Relaxed surfaces of TlBi5B10O24 (P21)

Miller indices refer to the conventional cell with roughly a = 18.1 Å, b = 6.5 Å, c = 7.8 Å, beta = 90.3°. A slab's termination, or an adsorbate's site, needn't be the most stable one. Unless it was free, the lattice is the bulk crystal's, which may come from another functional.

A (100) slab (20 B, 10 Bi, 48 O and 2 Tl atoms), relaxed in r2SCAN+rVV10:
80
Lattice="6.5301 0 0 0 7.7865 0 0 0 33.1571" pbc="T T F"
O 4.113 1.304 7.215
O 4.125 3.686 7.197
O 4.131 6.063 7.255
B 4.095 2.483 7.853
B 4.111 4.877 7.875
Bi 3.559 7.595 8.584
O 4.046 2.461 9.256
O 4.093 4.868 9.285
O 5.485 7.584 9.432
B 3.732 3.653 10.076
Bi 6.345 5.747 10.317
Bi 6.374 1.577 10.462
O 2.382 3.691 10.51
O 1.187 7.537 10.77
O 4.728 3.619 11.204
O 3.45 7.702 11.419
B 2.151 7.552 11.763
B 1.903 3.653 11.862
O 1.238 2.337 12.09
O 0.978 4.774 12.078
O 5.311 6.308 12.062
O 5.447 0.965 12.275
B 4.554 7.553 12.381
B 4.32 3.721 12.512
O 3.009 3.761 12.868
O 1.775 7.369 13.079
O 5.214 3.759 13.561
O 4.111 7.46 13.745
Tl 0.153 1.96 13.911
Bi 0.041 5.497 13.861
B 2.769 7.462 14.141
O 2.375 0.924 14.908
O 1.048 3.752 14.938
O 2.502 6.285 15.08
Bi 3.057 3.735 15.468
O 5.742 1.915 15.97
O 5.981 7.342 16.13
B 2.439 0.997 16.273
O 5.53 5.034 16.256
B 2.552 6.42 16.439
B 5.817 0.783 16.718
O 2.265 2.168 16.901
B 5.704 6.205 16.884
O 2.716 7.647 17.027
O 2.477 5.288 17.187
Bi 6.322 3.467 17.689
O 5.767 0.917 18.077
O 4.313 3.451 18.219
O 5.64 6.278 18.249
B 6.034 7.527 19.017
Tl 3.418 5.242 19.246
Bi 3.306 1.705 19.296
O 0.846 7.529 19.412
O 1.949 3.444 19.597
O 5.04 7.62 20.078
O 6.274 3.441 20.289
B 1.055 3.481 20.645
B 1.289 7.436 20.777
O 2.182 6.237 20.882
O 2.046 0.894 21.095
O 4.243 2.428 21.079
O 4.503 4.865 21.067
B 5.168 3.549 21.295
B 5.416 7.437 21.394
O 0.185 7.287 21.738
O 1.463 3.583 21.953
O 4.452 7.452 22.387
O 5.647 3.511 22.648
Bi 3.109 5.625 22.696
Bi 3.08 1.455 22.84
B 0.467 3.55 23.081
O 2.22 7.405 23.725
O 0.828 2.334 23.872
O 0.781 4.741 23.901
Bi 0.294 7.394 24.573
B 0.846 2.325 25.282
B 0.83 4.719 25.304
O 0.866 1.139 25.902
O 0.848 5.898 25.943
O 0.86 3.516 25.96

A (10-1) slab (40 B, 20 Bi, 96 O and 4 Tl atoms), relaxed in r2SCAN+rVV10:
160
Lattice="6.5301 0 0 0 19.532 0 0 0 28.8392" pbc="T T F"
O 4.008 11.177 7.636
O 2.757 1.388 7.794
O 4.14 18.933 7.761
O 5.543 9.332 7.936
O 5.173 15.949 7.911
O 4.419 6.107 8.006
Bi 3.553 7.937 8.108
Bi 6.032 17.785 8.091
B 3.789 0.577 8.323
B 5.075 10.564 8.262
O 2.107 12.467 8.335
B 2.856 11.302 8.386
B 2.686 13.735 8.4
B 1.592 1.391 8.506
O 0.755 2.487 8.545
O 4.004 13.921 8.504
O 1.761 14.747 8.524
B 0.442 3.82 8.615
O 5.692 4.188 8.561
O 1.462 4.745 8.853
B 5.215 5.509 9.018
B 4.567 15.209 8.963
B 1.123 6.049 9.244
O 2.474 10.309 9.23
O 1.231 0.324 9.284
B 2.162 15.84 9.27
O 6.36 6.421 9.352
O 2.058 7.003 9.509
O 5.577 11.07 9.464
O 4.24 0.919 9.589
O 3.465 16.039 9.593
O 1.237 16.766 9.67
O 4.32 8.329 10.07
Bi 6.366 8.962 10.115
O 5.49 14.832 10.065
O 5.512 17.969 10.15
Tl 0.041 12.896 10.232
Bi 3.295 3.346 10.32
O 4.541 5.2 10.304
Bi 3.478 18.523 10.496
Bi 0.234 0.992 11.127
O 1.232 14.342 11.335
Tl 3.43 6.679 11.406
Bi 3.057 10.723 11.371
Bi 6.507 16.22 11.371
O 1.031 11.229 11.46
O 2.175 1.728 11.551
O 2.259 4.797 11.615
O 4.524 2.873 12.136
O 5.211 12.498 12.117
O 0.952 18.692 12.101
O 0.227 3.616 12.177
O 2.472 8.54 12.176
O 5.559 9.486 12.225
O 3.001 13.096 12.357
O 4.271 19.278 12.445
B 5.464 3.826 12.514
B 4.306 13.459 12.501
B 1.879 14.048 12.638
O 4.007 16.964 12.65
B 1.33 4.473 12.722
O 5.51 7.157 12.665
O 4.679 14.698 12.958
B 5.691 8.455 13.067
O 5.057 4.925 13.223
O 2.339 15.303 13.175
B 4.107 18.197 13.241
O 0.827 5.703 13.283
B 3.668 15.696 13.383
B 0.787 18.834 13.438
B 6.006 5.99 13.502
B 2.556 8.803 13.51
Bi 3.065 1.84 13.611
Bi 0.039 11.518 13.564
O 0.973 13.433 13.601
O 2.042 3.717 13.779
O 2.497 10.116 13.885
O 0.699 0.552 13.99
O 0.73 17.698 14.227
O 2.747 7.803 14.432
O 6.012 8.702 14.408
O 3.995 18.339 14.612
O 3.964 15.953 14.849
O 5.762 6.39 14.955
O 5.307 12.789 15.06
O 4.238 3.073 15.238
Bi 6.33 14.666 15.228
Bi 3.304 4.988 15.275
B 5.821 7.702 15.329
B 2.741 10.516 15.338
B 4.052 17.203 15.401
B 0.403 0.81 15.456
O 4.092 10.803 15.556
O 1.792 11.58 15.616
B 0.842 17.84 15.598
O 5.604 1.202 15.664
B 2.426 8.05 15.772
O 1.414 1.808 15.881
B 4.595 12.033 16.117
B 5.144 2.457 16.202
O 2.245 9.348 16.174
O 0.742 19.074 16.189
B 1.041 3.047 16.338
B 2.199 12.679 16.325
O 1.006 16.76 16.394
O 6.266 3.41 16.482
O 2.294 7.019 16.614
O 1.946 4.008 16.723
O 5.737 7.965 16.663
O 3.492 12.889 16.662
O 1.259 13.633 16.703
O 4.217 17.346 16.738
O 5.525 11.709 17.224
O 5.44 14.777 17.288
O 4.296 5.277 17.379
Tl 0.165 9.827 17.433
Bi 3.242 0.285 17.468
O 4.497 2.164 17.504
Bi 6.322 5.783 17.468
Bi 3.499 15.514 17.712
Bi 0.212 17.515 18.343
O 1.276 11.305 18.535
Bi 0.03 13.159 18.519
Tl 3.306 3.609 18.607
Bi 3.101 7.544 18.724
O 2.247 18.069 18.689
O 2.225 1.673 18.774
O 1.055 8.177 18.769
O 0.2 0.467 19.246
O 0.975 15.587 19.25
O 4.502 19.272 19.17
O 5.323 9.503 19.33
O 2.312 5.436 19.375
O 3.095 10.085 19.487
B 5.427 0.665 19.569
O 5.739 6.196 19.609
B 4.388 10.457 19.595
O 4.496 16.182 19.555
B 1.95 10.996 19.821
B 1.302 1.297 19.877
O 4.727 11.76 19.986
B 3.707 12.685 20.225
O 5.026 1.759 20.315
O 0.739 2.584 20.335
O 2.427 12.318 20.279
O 4.02 14.018 20.294
B 4.857 15.115 20.333
B 5.951 2.771 20.439
O 5.372 4.038 20.504
B 6.121 5.203 20.454
B 0.524 15.929 20.516
B 1.81 5.941 20.578
Bi 0.288 8.568 20.731
Bi 2.767 18.252 20.748
O 1.154 10.398 20.833
O 1.908 0.557 20.928
O 2.278 7.174 20.904
O 6.022 15.117 21.045
O 0.875 17.104 21.078
O 0.743 5.328 21.204

A (100) slab (40 B, 20 Bi, 96 O and 4 Tl atoms), relaxed in r2SCAN+rVV10 with the first 90 atoms held:
160
Lattice="6.5301 0 0 0 7.7865 0 0 0 51.1534" pbc="T T F"
O 5.76 1.897 15.975
O 5.958 7.327 16.143
B 2.43 1.003 16.253
O 5.545 5.025 16.286
B 2.553 6.434 16.435
B 5.818 0.769 16.722
O 2.28 2.178 16.872
B 5.695 6.199 16.904
O 2.693 7.662 17.014
O 2.494 5.305 17.183
Bi 6.287 3.454 17.703
O 5.78 0.909 18.077
O 4.302 3.455 18.239
O 5.616 6.284 18.261
B 6.038 7.52 19.011
Tl 3.373 5.215 19.244
Bi 3.295 1.692 19.284
O 0.849 7.497 19.397
O 1.95 3.417 19.607
O 5.064 7.635 20.083
O 6.276 3.449 20.264
B 1.046 3.459 20.639
B 1.326 7.417 20.744
O 2.215 6.228 20.858
O 4.256 2.421 21.031
O 4.498 4.852 21.03
O 2.082 0.855 21.06
B 5.163 3.549 21.248
B 5.451 7.438 21.377
O 0.215 7.276 21.724
O 1.434 3.538 21.949
O 4.503 7.45 22.39
O 5.629 3.494 22.601
Bi 3.184 5.63 22.69
Bi 3.144 1.456 22.806
B 0.428 3.524 23.031
O 2.21 7.414 23.701
O 0.762 2.315 23.865
O 0.738 4.725 23.864
Bi 0.266 7.4 24.419
B 0.807 2.324 25.235
O 3.99 3.49 25.226
B 0.809 4.705 25.227
O 4.204 1.127 25.278
O 4.191 5.858 25.27
O 0.925 1.15 25.883
B 4.074 2.303 25.926
O 0.725 3.517 25.927
B 4.072 4.683 25.918
O 0.939 5.881 25.876
Bi 3.531 7.394 26.734
O 4.003 2.282 27.289
O 4.027 4.693 27.289
O 5.475 7.38 27.452
B 3.693 3.484 28.122
Bi 6.409 5.552 28.347
Bi 6.449 1.377 28.464
O 2.364 3.514 28.553
O 1.238 7.344 28.763
O 4.699 3.469 29.204
O 3.48 7.518 29.429
B 2.185 7.356 29.777
B 1.898 3.459 29.906
O 1.233 2.155 30.123
O 0.991 4.587 30.123
O 5.347 6.153 30.093
O 5.48 0.78 30.295
B 4.591 7.378 30.409
B 4.311 3.549 30.514
O 3.011 3.559 30.89
O 1.799 7.159 31.071
O 5.215 3.591 31.547
O 4.114 7.297 31.756
Tl 0.108 1.793 31.91
Bi 0.03 5.316 31.869
B 2.773 7.274 32.142
O 2.351 0.723 32.893
O 1.037 3.553 32.914
O 2.515 6.099 33.077
Bi 3.022 3.553 33.45
O 5.76 1.703 33.971
O 5.958 7.132 34.139
B 2.43 0.808 34.249
O 5.545 4.83 34.282
B 2.553 6.239 34.432
B 5.818 0.574 34.718
O 2.28 1.983 34.868
B 5.695 6.005 34.9
O 2.693 7.467 35.011
O 2.494 5.11 35.179
O 4.114 1.304 7.207
O 4.126 3.686 7.189
O 4.134 6.063 7.246
B 4.091 2.483 7.846
B 4.109 4.877 7.867
Bi 3.555 7.594 8.573
O 4.035 2.462 9.249
O 4.084 4.869 9.276
O 5.479 7.585 9.426
B 3.723 3.654 10.068
Bi 6.339 5.747 10.31
Bi 6.369 1.577 10.453
O 2.373 3.694 10.503
O 1.181 7.535 10.758
O 4.72 3.619 11.195
O 3.444 7.701 11.41
B 2.145 7.545 11.752
B 1.893 3.654 11.855
O 1.231 2.337 12.083
O 0.968 4.774 12.072
O 5.304 6.308 12.055
O 5.441 0.965 12.265
B 4.547 7.553 12.371
B 4.314 3.721 12.503
O 3.002 3.764 12.859
O 1.768 7.356 13.066
O 5.206 3.755 13.553
O 4.104 7.463 13.735
Tl 0.146 1.955 13.905
Bi 0.031 5.495 13.857
B 2.76 7.46 14.129
O 2.358 0.921 14.888
O 1.041 3.755 14.917
O 2.502 6.288 15.075
Bi 3.046 3.75 15.445
Bi 6.311 3.258 35.708
O 5.767 0.72 36.078
O 4.306 3.253 36.236
O 5.623 6.086 36.266
B 6.025 7.334 37.025
Tl 3.411 5.053 37.248
Bi 3.296 1.512 37.297
O 0.839 7.331 37.418
O 1.941 3.252 37.6
O 5.033 7.438 38.087
O 6.267 3.243 38.294
B 1.048 3.287 38.65
B 1.282 7.241 38.782
O 2.176 6.042 38.888
O 2.039 0.699 39.099
O 4.233 2.233 39.081
O 4.496 4.67 39.07
B 5.158 3.354 39.299
B 5.41 7.249 39.402
O 0.179 7.093 39.744
O 1.455 3.388 39.958
O 4.446 7.259 40.395
O 5.638 3.314 40.651
Bi 3.104 5.43 40.7
Bi 3.074 1.261 40.843
B 0.458 3.354 41.086
O 2.214 7.209 41.727
O 0.819 2.139 41.877
O 0.77 4.546 41.905
Bi 0.29 7.2 42.58
B 0.844 2.131 43.287
B 0.826 4.524 43.307
O 0.869 0.944 43.907
O 0.849 5.704 43.946
O 0.861 3.321 43.965
